Relaxed structures: Sc8Te

One point defect at a time was put into Sc8Te: Sc vacancy (13-fold site); C interstitial. The perfect cell has 27 atoms. Its lattice was held, and the atoms relaxed.

Sc8Te (P-62m), relaxed in r2SCAN:
{"group": "P-62m", "cell": {"a": 8.475, "c": 3.539}, "sites": [["Sc", "2c", "1/3", "2/3", 0], ["Sc", "3f", 0, 0.7203, 0], ["Sc", "3g", 0, 0.3863, 0.5], ["Te", "1b", 0, 0, 0.5]]}

Sc8Te (P-62m), relaxed in PBEsol:
{"group": "P-62m", "cell": {"a": 8.365, "c": 3.476}, "sites": [["Sc", "2c", "1/3", "2/3", 0], ["Sc", "3f", 0, 0.7183, 0], ["Sc", "3g", 0, 0.3826, 0.5], ["Te", "1b", 0, 0, 0.5]]}

A neutral Sc vacancy (13-fold site) in Sc8Te (P-62m), 27-atom cell, relaxed in r2SCAN:
{"group": "Amm2", "cell": {"a": 10.616, "b": 14.68, "c": 8.475}, "sites": [["Sc", "2a", 0, 0, 0.2788], ["Sc", "4c", 0.1482, 0, 0.6123], ["Sc", "4c", 0.3362, 0, 0.2789], ["Sc", "4d", 0, 0.1379, 0.8585], ["Sc", "4d", 0, 0.1694, 0.4978], ["Sc", "4e", 0.5, 0.1921, 0.1894], ["Sc", "8f", 0.1743, 0.1939, 0.1925], ["Sc", "8f", 0.3361, 0.14, 0.8611], ["Sc", "8f", 0.3409, 0.1621, 0.5028], ["Te", "2b", 0.5, 0, 0.0043], ["Te", "4c", 0.168, 0, 0.0002]]}

A neutral Sc vacancy (13-fold site) in Sc8Te (P-62m), 27-atom cell, relaxed in PBEsol:
{"group": "Amm2", "cell": {"a": 10.428, "b": 14.489, "c": 8.365}, "sites": [["Sc", "2b", 0.5, 0, 0.7194], ["Sc", "4c", 0.165, 0, 0.7198], ["Sc", "4c", 0.3516, 0, 0.3829], ["Sc", "4d", 0, 0.1899, 0.8124], ["Sc", "4e", 0.5, 0.1398, 0.142], ["Sc", "4e", 0.5, 0.1691, 0.5026], ["Sc", "8f", 0.1603, 0.1623, 0.497], ["Sc", "8f", 0.1647, 0.1415, 0.1387], ["Sc", "8f", 0.3253, 0.1918, 0.8095], ["Te", "2a", 0, 0, 0.9968], ["Te", "4c", 0.3325, 0, 0.0004]]}

A neutral C interstitial in Sc8Te (P-62m), 27-atom cell, relaxed in r2SCAN:
28
Lattice="8.4753 0 0 -4.2376 7.3398 0 0 0 10.6157" pbc="T T T"
Sc 1.232 2.023 0.117
Sc 4.216 2.452 0.054
Sc 3.277 0.032 1.769
C 2.713 2.211 1.769
Sc -1.644 2.861 1.769
Sc 2.594 4.462 1.769
Te 4.177 7.274 1.769
Sc 1.232 2.023 3.422
Sc 4.216 2.452 3.485
Sc -0.018 4.904 3.552
Sc -3.049 5.3 3.552
Sc 1.867 7.329 3.555
Te 0.013 0.029 5.3
Sc -1.633 2.841 5.308
Sc -0.954 7.336 5.346
Sc 2.594 4.509 5.372
Sc 1.189 2.064 7.077
Sc 4.261 2.44 7.077
Sc -0.019 4.906 7.077
Sc -3.065 5.31 7.077
Sc 1.892 7.329 7.077
Sc -1.633 2.841 8.846
Sc 2.594 4.509 8.782
Sc -0.954 7.336 8.809
Te 0.013 0.029 8.854
Sc -0.018 4.904 10.602
Sc -3.049 5.3 10.603
Sc 1.867 7.329 10.6

A neutral C interstitial in Sc8Te (P-62m), 27-atom cell, relaxed in PBEsol:
28
Lattice="8.3652 0 0 -4.1826 7.2444 0 0 0 10.4282" pbc="T T T"
Sc 4.163 2.416 0.033
Sc 1.21 2.016 0.1
Sc 3.2 0.03 1.738
C 2.68 2.2 1.738
Sc 6.748 2.789 1.738
Sc 2.579 4.434 1.738
Te 4.137 7.186 1.738
Sc 1.21 2.016 3.376
Sc 4.163 2.416 3.443
Sc -0.015 4.836 3.489
Sc -2.997 5.214 3.494
Sc 1.828 7.231 3.489
Te 0.01 0.023 5.21
Sc -1.595 2.776 5.225
Sc -0.977 7.235 5.247
Sc 2.58 4.486 5.269
Sc 1.183 2.052 6.952
Sc 4.199 2.415 6.952
Sc -0.011 4.841 6.952
Sc -3.01 5.224 6.952
Sc 1.844 7.237 6.952
Sc 2.58 4.486 8.636
Te 0.01 0.023 8.694
Sc -1.595 2.776 8.679
Sc -0.977 7.235 8.657
Sc -0.015 4.836 10.415
Sc -2.997 5.214 10.41
Sc 1.828 7.231 10.415
